Relaxed structures from a DFT study of these cases:
- a 2-atom Ti cluster on bare Si(100), with buckled dimers (p(2×2))
- a single Ti adatom on bare Si(100), with buckled dimers (p(2×2))
- a 3-atom Ti cluster on bare Si(100), with buckled dimers (p(2×2))
- a 4-atom Ti cluster on bare Si(100), with buckled dimers (p(2×2))
- a 5-atom Ti cluster on bare Si(100), with buckled dimers (p(2×2))
- a 6-atom Ti cluster on bare Si(100), with buckled dimers (p(2×2))

They can include metastable forms and reference structures, such as a clean host or a free molecule. Learned potentials proposed many of the starting structures, and made any amorphous part.

A slab (H16Si56Ti), relaxed in r2SCAN+rVV10 with the first 32 atoms held:
73
Lattice="10.8715 0 0 0 10.8715 0 0 0 27.7" pbc="T T F"
H 0.814 0.798 2.007
H 6.227 0.815 2
H 1.92 1.904 2.007
H 7.338 1.927 2
H 3.515 3.532 2.007
H 8.969 3.509 2
H 4.622 4.638 2.007
H 10.08 4.621 2
H 6.25 6.233 2.007
H 0.791 6.251 2
H 7.356 7.34 2.007
H 1.903 7.362 2
H 3.533 8.945 2
H 8.951 8.968 2.007
H 4.644 10.056 2
H 10.057 10.074 2.007
Si 0 0 2.928
Si 5.436 0 2.928
Si 2.718 2.718 2.928
Si 8.154 2.718 2.928
Si 0 5.436 2.928
Si 5.436 5.436 2.928
Si 2.718 8.154 2.928
Si 8.154 8.154 2.928
Si 4.077 1.359 4.287
Si 9.513 1.359 4.287
Si 1.359 4.077 4.287
Si 6.795 4.077 4.287
Si 4.077 6.795 4.287
Si 9.513 6.795 4.287
Si 1.359 9.513 4.287
Si 6.795 9.513 4.287
Si 8.144 0.01 5.648
Si 5.476 2.68 5.637
Si 10.832 2.756 5.637
Si 8.164 5.427 5.648
Si 2.696 5.466 5.639
Si 0.038 8.12 5.649
Si 5.399 8.188 5.649
Si 2.74 10.841 5.639
Si 1.337 1.352 6.877
Si 4.099 4.084 6.877
Si 6.774 6.804 6.924
Si 9.533 9.503 6.924
Si 6.801 1.339 7.092
Si 9.507 4.098 7.092
Si 1.377 6.796 7.109
Si 4.059 9.512 7.109
Si 2.718 2.718 8.126
Si 5.4 5.449 8.242
Si 8.154 8.154 8.243
Si 0.036 10.859 8.242
Si 8.154 2.718 8.477
Si 10.863 5.453 8.51
Si 2.718 8.154 8.546
Si 5.445 10.855 8.51
Si 3.968 1.465 9.619
Si 1.468 3.972 9.619
Si 9.609 1.312 9.722
Si 6.698 4.124 9.722
Si 4.202 6.743 9.784
Si 9.516 6.955 9.788
Si 6.791 9.352 9.787
Si 1.234 9.566 9.784
Si 7.445 6.185 10.518
Si 8.862 10.123 10.519
Si 2.271 0.413 11.02
Si 0.431 2.259 11.024
Si 5.005 3.179 11.025
Si 3.166 5.024 11.02
Si 5.845 7.711 11.224
Si 10.462 8.597 11.223
Ti 2.718 2.718 11.591

A slab (H16Si56Ti), relaxed in PBEsol with the first 32 atoms held:
73
Lattice="10.8715 0 0 0 10.8715 0 0 0 27.7" pbc="T T F"
H 0.814 0.798 2.007
H 6.227 0.815 2
H 1.92 1.904 2.007
H 7.338 1.927 2
H 3.515 3.532 2.007
H 8.969 3.509 2
H 4.622 4.638 2.007
H 10.08 4.621 2
H 6.25 6.233 2.007
H 0.791 6.251 2
H 7.356 7.34 2.007
H 1.903 7.362 2
H 3.533 8.945 2
H 8.951 8.968 2.007
H 4.644 10.056 2
H 10.057 10.074 2.007
Si 0 0 2.928
Si 5.436 0 2.928
Si 2.718 2.718 2.928
Si 8.154 2.718 2.928
Si 0 5.436 2.928
Si 5.436 5.436 2.928
Si 2.718 8.154 2.928
Si 8.154 8.154 2.928
Si 4.077 1.359 4.287
Si 9.513 1.359 4.287
Si 1.359 4.077 4.287
Si 6.795 4.077 4.287
Si 4.077 6.795 4.287
Si 9.513 6.795 4.287
Si 1.359 9.513 4.287
Si 6.795 9.513 4.287
Si 8.147 0.01 5.634
Si 5.46 2.69 5.644
Si 10.848 2.747 5.644
Si 8.161 5.427 5.634
Si 2.705 5.451 5.643
Si 0.04 8.122 5.637
Si 5.396 8.186 5.637
Si 2.731 10.857 5.643
Si 1.352 1.364 6.929
Si 4.084 4.072 6.928
Si 6.772 6.803 6.91
Si 9.535 9.505 6.91
Si 6.81 1.343 7.061
Si 9.498 4.094 7.061
Si 1.386 6.802 7.08
Si 4.05 9.506 7.08
Si 2.718 2.718 8.236
Si 5.406 5.457 8.242
Si 8.154 8.154 8.219
Si 0.03 10.85 8.242
Si 8.154 2.718 8.446
Si 10.828 5.489 8.443
Si 5.48 10.819 8.443
Si 2.718 8.154 8.519
Si 4.048 1.381 9.606
Si 1.388 4.056 9.607
Si 9.597 1.319 9.697
Si 6.711 4.117 9.697
Si 4.217 6.779 9.758
Si 9.519 6.975 9.762
Si 6.788 9.333 9.763
Si 1.22 9.529 9.758
Si 7.435 6.202 10.441
Si 8.873 10.106 10.441
Si 2.228 0.381 10.976
Si 0.396 2.215 11.049
Si 5.04 3.221 11.048
Si 3.208 5.055 10.976
Ti 2.718 2.718 11.191
Si 5.851 7.716 11.229
Si 10.457 8.591 11.229

A slab (H16Si56Ti), relaxed in rev-vdW-DF2 with the first 32 atoms held:
73
Lattice="10.8715 0 0 0 10.8715 0 0 0 27.7" pbc="T T F"
H 0.814 0.798 2.007
H 6.227 0.815 2
H 1.92 1.904 2.007
H 7.338 1.927 2
H 3.515 3.532 2.007
H 8.969 3.509 2
H 4.622 4.638 2.007
H 10.08 4.621 2
H 6.25 6.233 2.007
H 0.791 6.251 2
H 7.356 7.34 2.007
H 1.903 7.362 2
H 3.533 8.945 2
H 8.951 8.968 2.007
H 4.644 10.056 2
H 10.057 10.074 2.007
Si 0 0 2.928
Si 5.436 0 2.928
Si 2.718 2.718 2.928
Si 8.154 2.718 2.928
Si 0 5.436 2.928
Si 5.436 5.436 2.928
Si 2.718 8.154 2.928
Si 8.154 8.154 2.928
Si 4.077 1.359 4.287
Si 9.513 1.359 4.287
Si 1.359 4.077 4.287
Si 6.795 4.077 4.287
Si 4.077 6.795 4.287
Si 9.513 6.795 4.287
Si 1.359 9.513 4.287
Si 6.795 9.513 4.287
Si 5.476 2.681 5.646
Si 10.832 2.755 5.646
Si 2.695 5.467 5.647
Si 2.741 10.84 5.647
Si 8.144 0.009 5.659
Si 8.164 5.428 5.659
Si 0.037 8.121 5.661
Si 5.4 8.187 5.661
Si 1.337 1.35 6.894
Si 4.099 4.086 6.894
Si 6.775 6.803 6.948
Si 9.533 9.504 6.948
Si 6.799 1.337 7.108
Si 9.508 4.099 7.108
Si 1.377 6.795 7.128
Si 4.059 9.512 7.128
Si 2.718 2.718 8.148
Si 5.397 5.449 8.273
Si 8.154 8.154 8.276
Si 0.04 10.859 8.273
Si 8.154 2.718 8.496
Si 10.864 5.452 8.538
Si 5.443 10.856 8.538
Si 2.718 8.154 8.571
Si 3.961 1.469 9.657
Si 1.475 3.968 9.657
Si 9.608 1.316 9.755
Si 6.7 4.12 9.755
Si 4.203 6.747 9.822
Si 9.525 6.956 9.828
Si 6.783 9.352 9.828
Si 1.234 9.561 9.823
Si 7.445 6.186 10.567
Si 8.862 10.122 10.566
Si 2.28 0.399 11.083
Si 0.419 2.268 11.084
Si 5.017 3.169 11.084
Si 3.156 5.038 11.083
Si 5.83 7.723 11.301
Si 10.477 8.585 11.301
Ti 2.718 2.718 11.659

A slab (H16Si56Ti2, net moment 2 μB), relaxed in r2SCAN+rVV10 with the first 32 atoms held:
74
Lattice="10.8715 0 0 0 10.8715 0 0 0 27.7" pbc="T T F"
H 0.814 0.798 2.007
H 6.227 0.815 2
H 1.92 1.904 2.007
H 7.338 1.927 2
H 3.515 3.532 2.007
H 8.969 3.509 2
H 4.622 4.638 2.007
H 10.08 4.621 2
H 6.25 6.233 2.007
H 0.791 6.251 2
H 7.356 7.34 2.007
H 1.903 7.362 2
H 3.533 8.945 2
H 8.951 8.968 2.007
H 4.644 10.056 2
H 10.057 10.074 2.007
Si 0 0 2.928
Si 5.436 0 2.928
Si 2.718 2.718 2.928
Si 8.154 2.718 2.928
Si 0 5.436 2.928
Si 5.436 5.436 2.928
Si 2.718 8.154 2.928
Si 8.154 8.154 2.928
Si 4.077 1.359 4.287
Si 9.513 1.359 4.287
Si 1.359 4.077 4.287
Si 6.795 4.077 4.287
Si 4.077 6.795 4.287
Si 9.513 6.795 4.287
Si 1.359 9.513 4.287
Si 6.795 9.513 4.287
Si 8.151 0.015 5.635
Si 5.457 2.713 5.633
Si 2.691 5.456 5.646
Si 5.418 8.156 5.641
Si 2.714 10.861 5.637
Si 10.841 2.758 5.656
Si 8.187 5.414 5.656
Si 0.022 8.12 5.651
Si 1.352 1.37 6.919
Si 4.082 4.091 6.915
Si 6.804 6.794 6.925
Si 9.54 9.526 6.921
Si 6.891 1.454 7.039
Si 4.015 9.461 7.028
Si 9.527 4.103 7.124
Si 1.303 6.728 7.1
Si 5.46 0.018 8.208
Si 10.865 0.03 8.243
Si 2.699 2.755 8.214
Si 5.442 5.444 8.238
Si 8.182 8.153 8.218
Si 2.618 8.071 8.523
Si 8.222 2.751 8.565
Si 0.007 5.4 8.629
Si 4.022 1.376 9.566
Si 6.816 9.487 9.572
Si 9.679 1.307 9.792
Si 6.688 4.153 9.752
Si 4.143 6.657 9.76
Si 9.402 6.935 9.827
Si 1.216 9.603 9.753
Si 1.429 3.842 9.865
Ti 4.124 9.596 10.029
Si 3.358 4.719 10.935
Si 7.471 6.095 10.92
Si 2.398 0.385 11.01
Si 5.779 7.874 11.043
Si 10.16 8.864 10.987
Si 8.398 10.6 11.036
Si 5.083 2.982 11.058
Si 0.565 2.101 11.311
Ti 5.837 0.424 11.362

A slab (H16Si56Ti2), relaxed in r2SCAN+rVV10 with the first 32 atoms held:
74
Lattice="10.8715 0 0 0 10.8715 0 0 0 27.7" pbc="T T F"
H 0.814 0.798 2.007
H 6.227 0.815 2
H 1.92 1.904 2.007
H 7.338 1.927 2
H 3.515 3.532 2.007
H 8.969 3.509 2
H 4.622 4.638 2.007
H 10.08 4.621 2
H 6.25 6.233 2.007
H 0.791 6.251 2
H 7.356 7.34 2.007
H 1.903 7.362 2
H 3.533 8.945 2
H 8.951 8.968 2.007
H 4.644 10.056 2
H 10.057 10.074 2.007
Si 0 0 2.928
Si 5.436 0 2.928
Si 2.718 2.718 2.928
Si 8.154 2.718 2.928
Si 0 5.436 2.928
Si 5.436 5.436 2.928
Si 2.718 8.154 2.928
Si 8.154 8.154 2.928
Si 4.077 1.359 4.287
Si 9.513 1.359 4.287
Si 1.359 4.077 4.287
Si 6.795 4.077 4.287
Si 4.077 6.795 4.287
Si 9.513 6.795 4.287
Si 1.359 9.513 4.287
Si 6.795 9.513 4.287
Si 10.854 2.723 5.636
Si 2.723 5.447 5.638
Si 8.157 5.418 5.634
Si 0.015 8.156 5.638
Si 5.414 8.184 5.645
Si 8.118 0.026 5.656
Si 5.467 2.677 5.654
Si 2.746 10.854 5.651
Si 1.339 1.333 6.929
Si 4.08 4.059 6.923
Si 6.78 6.79 6.916
Si 9.501 9.514 6.925
Si 9.416 3.982 7.045
Si 1.416 6.849 7.028
Si 6.773 1.335 7.131
Si 4.137 9.57 7.103
Si 2.711 2.693 8.224
Si 5.428 5.427 8.229
Si 10.852 5.416 8.214
Si 8.115 8.169 8.221
Si 10.834 0.005 8.252
Si 2.803 8.248 8.521
Si 8.121 2.646 8.572
Si 5.471 10.86 8.636
Si 1.385 4.058 9.581
Si 9.484 6.836 9.571
Si 6.717 4.191 9.748
Si 9.556 1.179 9.813
Si 3.939 1.479 9.836
Si 4.227 6.73 9.752
Si 1.264 9.646 9.753
Si 7.017 9.418 9.878
Ti 1.273 6.729 10.066
Si 4.774 3.417 10.911
Si 2.011 0.706 10.963
Si 0.288 2.446 11.043
Si 3.019 5.103 11.043
Si 6.146 7.503 10.97
Si 10.48 8.468 11.02
Si 7.891 5.772 11.071
Si 8.759 10.289 11.307
Ti 10.432 5.009 11.388

A slab (H16Si56Ti2), relaxed in r2SCAN+rVV10 with the first 32 atoms held:
74
Lattice="10.8715 0 0 0 10.8715 0 0 0 27.7" pbc="T T F"
H 0.814 0.798 2.007
H 6.227 0.815 2
H 1.92 1.904 2.007
H 7.338 1.927 2
H 3.515 3.532 2.007
H 8.969 3.509 2
H 4.622 4.638 2.007
H 10.08 4.621 2
H 6.25 6.233 2.007
H 0.791 6.251 2
H 7.356 7.34 2.007
H 1.903 7.362 2
H 3.533 8.945 2
H 8.951 8.968 2.007
H 4.644 10.056 2
H 10.057 10.074 2.007
Si 0 0 2.928
Si 5.436 0 2.928
Si 2.718 2.718 2.928
Si 8.154 2.718 2.928
Si 0 5.436 2.928
Si 5.436 5.436 2.928
Si 2.718 8.154 2.928
Si 8.154 8.154 2.928
Si 4.077 1.359 4.287
Si 9.513 1.359 4.287
Si 1.359 4.077 4.287
Si 6.795 4.077 4.287
Si 4.077 6.795 4.287
Si 9.513 6.795 4.287
Si 1.359 9.513 4.287
Si 6.795 9.513 4.287
Si 8.126 0.018 5.646
Si 5.458 2.688 5.647
Si 10.853 2.722 5.639
Si 8.146 5.427 5.641
Si 2.717 5.451 5.632
Si 0.02 8.146 5.633
Si 5.408 8.195 5.657
Si 2.752 10.847 5.655
Si 1.376 1.368 6.921
Si 4.1 4.091 6.921
Si 6.783 6.808 6.931
Si 9.522 9.525 6.919
Si 9.453 4.028 7.033
Si 1.452 6.88 7.039
Si 6.748 1.308 7.1
Si 4.103 9.543 7.132
Si 0.015 0.011 8.224
Si 2.759 2.714 8.225
Si 0.019 5.457 8.224
Si 8.158 8.168 8.227
Si 5.458 5.432 8.253
Si 8.055 2.648 8.529
Si 5.415 0.018 8.631
Si 2.776 8.192 8.558
Si 1.393 4.043 9.585
Si 9.489 6.818 9.601
Si 9.581 1.217 9.74
Si 1.254 9.605 9.746
Si 6.593 4.092 9.787
Si 4.151 6.65 9.78
Si 6.931 9.388 9.832
Si 4.007 1.594 9.872
Ti 9.61 4.155 10.08
Si 2.056 0.682 10.879
Si 6.099 7.449 10.915
Si 0.346 2.399 11.04
Si 7.845 5.746 11.032
Si 8.835 10.181 10.992
Si 3.035 5.011 11.087
Si 10.557 8.425 11.079
Si 4.867 3.306 11.318
Ti 0.541 5.901 11.354

A slab (H16Si56Ti2), relaxed in r2SCAN+rVV10 with the first 32 atoms held:
74
Lattice="10.8715 0 0 0 10.8715 0 0 0 27.7" pbc="T T F"
H 0.814 0.798 2.007
H 6.227 0.815 2
H 1.92 1.904 2.007
H 7.338 1.927 2
H 3.515 3.532 2.007
H 8.969 3.509 2
H 4.622 4.638 2.007
H 10.08 4.621 2
H 6.25 6.233 2.007
H 0.791 6.251 2
H 7.356 7.34 2.007
H 1.903 7.362 2
H 3.533 8.945 2
H 8.951 8.968 2.007
H 4.644 10.056 2
H 10.057 10.074 2.007
Si 0 0 2.928
Si 5.436 0 2.928
Si 2.718 2.718 2.928
Si 8.154 2.718 2.928
Si 0 5.436 2.928
Si 5.436 5.436 2.928
Si 2.718 8.154 2.928
Si 8.154 8.154 2.928
Si 4.077 1.359 4.287
Si 9.513 1.359 4.287
Si 1.359 4.077 4.287
Si 6.795 4.077 4.287
Si 4.077 6.795 4.287
Si 9.513 6.795 4.287
Si 1.359 9.513 4.287
Si 6.795 9.513 4.287
Si 8.163 0.006 5.642
Si 5.436 2.698 5.64
Si 10.842 2.748 5.648
Si 2.713 5.427 5.642
Si 8.15 5.44 5.644
Si 0.021 8.154 5.64
Si 5.425 8.165 5.643
Si 2.747 10.843 5.649
Si 1.36 1.359 6.912
Si 6.793 1.347 7.023
Si 4.058 4.043 6.973
Si 1.371 6.796 7.023
Si 6.785 6.805 6.974
Si 9.547 9.532 6.973
Si 9.483 4.107 7.065
Si 4.097 9.493 7.081
Si 0.048 0.05 8.281
Si 2.668 2.671 8.281
Si 5.396 5.43 8.279
Si 8.16 8.194 8.279
Si 8.06 2.764 8.419
Si 10.826 5.529 8.419
Si 2.774 8.057 8.449
Si 5.533 10.817 8.449
Si 4.046 1.289 9.638
Si 9.534 1.433 9.625
Si 1.285 4.056 9.625
Si 1.429 9.544 9.638
Si 6.623 4.082 9.781
Si 4.147 6.671 9.816
Si 9.508 6.966 9.781
Si 6.919 9.443 9.816
Si 7.441 6.148 10.516
Ti 0.183 0.205 11.14
Ti 2.514 2.535 11.14
Si 10.802 2.788 11.134
Si 4.916 3.111 11.121
Si 3.102 4.936 11.086
Si 5.871 7.719 11.098
Si 10.478 8.674 11.12
Si 8.654 10.488 11.086
Si 2.749 10.841 11.142

A slab (H16Si56Ti2, net moment 1 μB), relaxed in PBEsol with the first 32 atoms held:
74
Lattice="10.8715 0 0 0 10.8715 0 0 0 27.7" pbc="T T F"
H 0.814 0.798 2.007
H 6.227 0.815 2
H 1.92 1.904 2.007
H 7.338 1.927 2
H 3.515 3.532 2.007
H 8.969 3.509 2
H 4.622 4.638 2.007
H 10.08 4.621 2
H 6.25 6.233 2.007
H 0.791 6.251 2
H 7.356 7.34 2.007
H 1.903 7.362 2
H 3.533 8.945 2
H 8.951 8.968 2.007
H 4.644 10.056 2
H 10.057 10.074 2.007
Si 0 0 2.928
Si 5.436 0 2.928
Si 2.718 2.718 2.928
Si 8.154 2.718 2.928
Si 0 5.436 2.928
Si 5.436 5.436 2.928
Si 2.718 8.154 2.928
Si 8.154 8.154 2.928
Si 4.077 1.359 4.287
Si 9.513 1.359 4.287
Si 1.359 4.077 4.287
Si 6.795 4.077 4.287
Si 4.077 6.795 4.287
Si 9.513 6.795 4.287
Si 1.359 9.513 4.287
Si 6.795 9.513 4.287
Si 8.116 0.035 5.646
Si 5.472 2.679 5.646
Si 10.854 2.724 5.622
Si 8.151 5.426 5.622
Si 5.412 8.188 5.641
Si 2.747 10.854 5.64
Si 2.708 5.454 5.652
Si 0.022 8.14 5.652
Si 1.341 1.334 6.907
Si 4.088 4.062 6.912
Si 6.765 6.785 6.911
Si 9.499 9.52 6.909
Si 9.411 3.984 7.005
Si 6.79 1.355 7.119
Si 1.414 6.847 7.082
Si 4.158 9.599 7.09
Si 10.834 0.018 8.228
Si 2.755 2.644 8.193
Si 5.454 5.402 8.231
Si 8.077 8.197 8.198
Si 10.805 5.375 8.255
Si 2.834 8.275 8.489
Si 5.474 0.044 8.628
Si 8.114 2.683 8.563
Si 1.448 4.052 9.501
Si 9.483 6.886 9.501
Si 4.212 6.714 9.721
Si 1.272 9.648 9.721
Si 9.565 1.211 9.776
Si 6.639 4.131 9.777
Si 4.075 1.623 9.865
Si 7.058 9.523 9.867
Ti 1.363 6.799 9.996
Si 1.97 0.885 10.567
Si 6.323 7.414 10.553
Si 0.284 2.507 11.014
Si 3.023 5.067 10.985
Ti 10.55 5.115 11.04
Si 7.935 5.724 11.011
Si 10.505 8.455 10.993
Si 4.861 3.407 11.27
Si 8.839 10.308 11.28

A slab (H16Si56Ti2), relaxed in rev-vdW-DF2 with the first 32 atoms held:
74
Lattice="10.8715 0 0 0 10.8715 0 0 0 27.7" pbc="T T F"
H 0.814 0.798 2.007
H 6.227 0.815 2
H 1.92 1.904 2.007
H 7.338 1.927 2
H 3.515 3.532 2.007
H 8.969 3.509 2
H 4.622 4.638 2.007
H 10.08 4.621 2
H 6.25 6.233 2.007
H 0.791 6.251 2
H 7.356 7.34 2.007
H 1.903 7.362 2
H 3.533 8.945 2
H 8.951 8.968 2.007
H 4.644 10.056 2
H 10.057 10.074 2.007
Si 0 0 2.928
Si 5.436 0 2.928
Si 2.718 2.718 2.928
Si 8.154 2.718 2.928
Si 0 5.436 2.928
Si 5.436 5.436 2.928
Si 2.718 8.154 2.928
Si 8.154 8.154 2.928
Si 4.077 1.359 4.287
Si 9.513 1.359 4.287
Si 1.359 4.077 4.287
Si 6.795 4.077 4.287
Si 4.077 6.795 4.287
Si 9.513 6.795 4.287
Si 1.359 9.513 4.287
Si 6.795 9.513 4.287
Si 10.858 2.721 5.644
Si 8.15 5.424 5.637
Si 8.118 0.033 5.663
Si 5.469 2.677 5.662
Si 2.72 5.449 5.66
Si 0.021 8.146 5.659
Si 5.409 8.187 5.652
Si 2.743 10.856 5.658
Si 4.097 4.065 6.943
Si 6.771 6.792 6.934
Si 9.502 9.521 6.935
Si 1.341 1.33 6.954
Si 9.408 3.982 7.036
Si 6.772 1.339 7.149
Si 1.415 6.842 7.08
Si 4.137 9.58 7.115
Si 2.738 2.681 8.244
Si 8.085 8.203 8.229
Si 10.826 0.012 8.29
Si 5.426 5.441 8.277
Si 10.821 5.389 8.263
Si 8.12 2.667 8.591
Si 2.822 8.259 8.55
Si 5.485 10.857 8.669
Si 1.417 4.063 9.58
Si 9.482 6.883 9.556
Si 9.541 1.2 9.847
Si 6.75 4.227 9.797
Si 4.263 6.783 9.81
Si 1.278 9.656 9.797
Si 3.987 1.503 9.887
Si 7.005 9.408 9.934
Ti 1.312 6.77 10.066
Si 2.007 0.756 10.966
Si 4.806 3.446 10.992
Si 0.286 2.5 11.077
Si 3.019 5.134 11.072
Si 7.924 5.841 11.112
Si 10.488 8.455 11.08
Ti 10.446 5.081 11.201
Si 6.122 7.549 11.174
Si 8.755 10.309 11.37

A slab (H16Si56Ti3), relaxed in r2SCAN+rVV10 with the first 32 atoms held:
75
Lattice="10.8715 0 0 0 10.8715 0 0 0 27.7" pbc="T T F"
H 0.814 0.798 2.007
H 6.227 0.815 2
H 1.92 1.904 2.007
H 7.338 1.927 2
H 3.515 3.532 2.007
H 8.969 3.509 2
H 4.622 4.638 2.007
H 10.08 4.621 2
H 6.25 6.233 2.007
H 0.791 6.251 2
H 7.356 7.34 2.007
H 1.903 7.362 2
H 3.533 8.945 2
H 8.951 8.968 2.007
H 4.644 10.056 2
H 10.057 10.074 2.007
Si 0 0 2.928
Si 5.436 0 2.928
Si 2.718 2.718 2.928
Si 8.154 2.718 2.928
Si 0 5.436 2.928
Si 5.436 5.436 2.928
Si 2.718 8.154 2.928
Si 8.154 8.154 2.928
Si 4.077 1.359 4.287
Si 9.513 1.359 4.287
Si 1.359 4.077 4.287
Si 6.795 4.077 4.287
Si 4.077 6.795 4.287
Si 9.513 6.795 4.287
Si 1.359 9.513 4.287
Si 6.795 9.513 4.287
Si 2.693 0.002 5.637
Si 8.165 -0.001 5.636
Si 5.44 2.737 5.636
Si 2.693 5.456 5.649
Si 5.429 8.148 5.637
Si 10.848 2.751 5.651
Si 8.187 5.413 5.664
Si 0.027 8.116 5.664
Si 1.329 1.372 6.939
Si 4.065 4.096 6.939
Si 6.804 6.784 6.941
Si 9.534 9.507 6.942
Si 6.892 1.463 6.989
Si 3.96 9.415 6.994
Si 9.59 4.135 7.122
Si 1.312 6.717 7.118
Si 5.444 10.858 8.082
Si 2.684 2.748 8.227
Si 8.218 8.093 8.249
Si 10.865 0.001 8.267
Si 5.42 5.461 8.26
Si 8.257 2.778 8.525
Si 2.627 8.068 8.542
Si 0.053 5.394 8.692
Si 6.829 9.483 9.515
Si 4.034 1.392 9.58
Si 6.698 4.166 9.739
Si 9.665 1.268 9.836
Si 4.131 6.638 9.834
Si 1.198 9.566 9.782
Si 1.554 3.881 9.918
Si 9.483 6.976 9.887
Ti 6.695 1.218 9.993
Ti 4.201 9.628 9.984
Si 7.55 6.051 10.938
Si 2.458 0.339 11.028
Si 5.079 2.955 11.044
Si 5.869 7.838 11.077
Si 8.493 10.398 11.074
Si 0.646 2.066 11.288
Si 3.355 4.794 11.303
Si 10.366 8.732 11.314
Ti 6.006 10.313 11.861

A slab (H16Si56Ti3, net moment 2 μB), relaxed in r2SCAN+rVV10 with the first 32 atoms held:
75
Lattice="10.8715 0 0 0 10.8715 0 0 0 27.7" pbc="T T F"
H 0.814 0.798 2.007
H 6.227 0.815 2
H 1.92 1.904 2.007
H 7.338 1.927 2
H 3.515 3.532 2.007
H 8.969 3.509 2
H 4.622 4.638 2.007
H 10.08 4.621 2
H 6.25 6.233 2.007
H 0.791 6.251 2
H 7.356 7.34 2.007
H 1.903 7.362 2
H 3.533 8.945 2
H 8.951 8.968 2.007
H 4.644 10.056 2
H 10.057 10.074 2.007
Si 0 0 2.928
Si 5.436 0 2.928
Si 2.718 2.718 2.928
Si 8.154 2.718 2.928
Si 0 5.436 2.928
Si 5.436 5.436 2.928
Si 2.718 8.154 2.928
Si 8.154 8.154 2.928
Si 4.077 1.359 4.287
Si 9.513 1.359 4.287
Si 1.359 4.077 4.287
Si 6.795 4.077 4.287
Si 4.077 6.795 4.287
Si 9.513 6.795 4.287
Si 1.359 9.513 4.287
Si 6.795 9.513 4.287
Si -0.001 2.697 5.634
Si 5.462 2.687 5.647
Si 2.744 5.432 5.633
Si 8.143 5.435 5.637
Si 0.004 8.16 5.631
Si 8.119 0.025 5.66
Si 5.406 8.192 5.661
Si 2.746 10.851 5.651
Si 1.37 1.335 6.94
Si 4.101 4.058 6.938
Si 6.777 6.809 6.941
Si 9.511 9.53 6.935
Si 9.416 3.967 6.993
Si 1.466 6.885 6.986
Si 6.722 1.309 7.124
Si 4.129 9.591 7.13
Si 10.866 5.439 8.084
Si 2.745 2.689 8.229
Si 8.1 8.217 8.242
Si 5.46 5.417 8.255
Si 0.001 10.864 8.259
Si 8.072 2.627 8.542
Si 2.777 8.253 8.528
Si 5.398 0.05 8.704
Si 9.49 6.828 9.502
Si 1.396 4.035 9.587
Si 4.17 6.687 9.745
Si 9.573 1.192 9.782
Si 6.627 4.123 9.824
Si 1.269 9.676 9.834
Si 3.88 1.561 9.929
Si 6.997 9.476 9.889
Ti 9.632 4.198 9.985
Ti 1.226 6.697 9.995
Si 6.079 7.531 10.911
Si 0.336 2.449 11.03
Si 2.961 5.084 11.054
Si 7.834 5.85 11.056
Si 10.41 8.498 11.068
Si 2.065 0.643 11.284
Si 4.804 3.352 11.308
Si 8.74 10.361 11.318
Ti 10.306 6.012 11.863

A slab (H16Si56Ti3, net moment 4 μB), relaxed in r2SCAN+rVV10 with the first 32 atoms held:
75
Lattice="10.8715 0 0 0 10.8715 0 0 0 27.7" pbc="T T F"
H 0.814 0.798 2.007
H 6.227 0.815 2
H 1.92 1.904 2.007
H 7.338 1.927 2
H 3.515 3.532 2.007
H 8.969 3.509 2
H 4.622 4.638 2.007
H 10.08 4.621 2
H 6.25 6.233 2.007
H 0.791 6.251 2
H 7.356 7.34 2.007
H 1.903 7.362 2
H 3.533 8.945 2
H 8.951 8.968 2.007
H 4.644 10.056 2
H 10.057 10.074 2.007
Si 0 0 2.928
Si 5.436 0 2.928
Si 2.718 2.718 2.928
Si 8.154 2.718 2.928
Si 0 5.436 2.928
Si 5.436 5.436 2.928
Si 2.718 8.154 2.928
Si 8.154 8.154 2.928
Si 4.077 1.359 4.287
Si 9.513 1.359 4.287
Si 1.359 4.077 4.287
Si 6.795 4.077 4.287
Si 4.077 6.795 4.287
Si 9.513 6.795 4.287
Si 1.359 9.513 4.287
Si 6.795 9.513 4.287
Si 8.13 0.011 5.649
Si 0.026 2.691 5.634
Si 5.437 2.709 5.636
Si 8.167 5.423 5.634
Si 2.708 5.459 5.649
Si 0.009 8.154 5.637
Si 5.395 8.195 5.653
Si 2.752 10.838 5.656
Si 4.084 4.086 6.948
Si 6.782 6.809 6.906
Si 9.502 9.506 6.949
Si 1.388 1.327 6.965
Si 9.542 4.046 6.983
Si 6.704 1.304 7.054
Si 1.415 6.885 7.053
Si 4.066 9.523 7.139
Si 5.416 5.496 8.246
Si 8.095 8.172 8.247
Si 8.139 2.648 8.32
Si 2.746 2.707 8.271
Si 0.072 5.451 8.318
Si 0.005 10.846 8.275
Si 5.398 0.007 8.587
Si 2.709 8.191 8.589
Si 6.741 4.166 9.636
Si 9.428 6.84 9.634
Si 9.544 1.268 9.704
Si 1.46 4.047 9.695
Si 4.202 6.772 9.801
Si 6.819 9.386 9.796
Si 4.016 1.526 9.872
Si 1.183 9.569 9.872
Ti 9.474 4.121 9.966
Si 3.326 4.888 10.9
Si 8.703 10.261 10.903
Si 2.034 0.679 10.967
Si 0.278 2.448 11.05
Si 7.485 6.096 11.096
Si 5.113 3.237 11.181
Si 5.816 7.777 11.224
Si 10.347 8.469 11.179
Ti 7.694 3.765 11.969
Ti 9.807 5.888 11.981
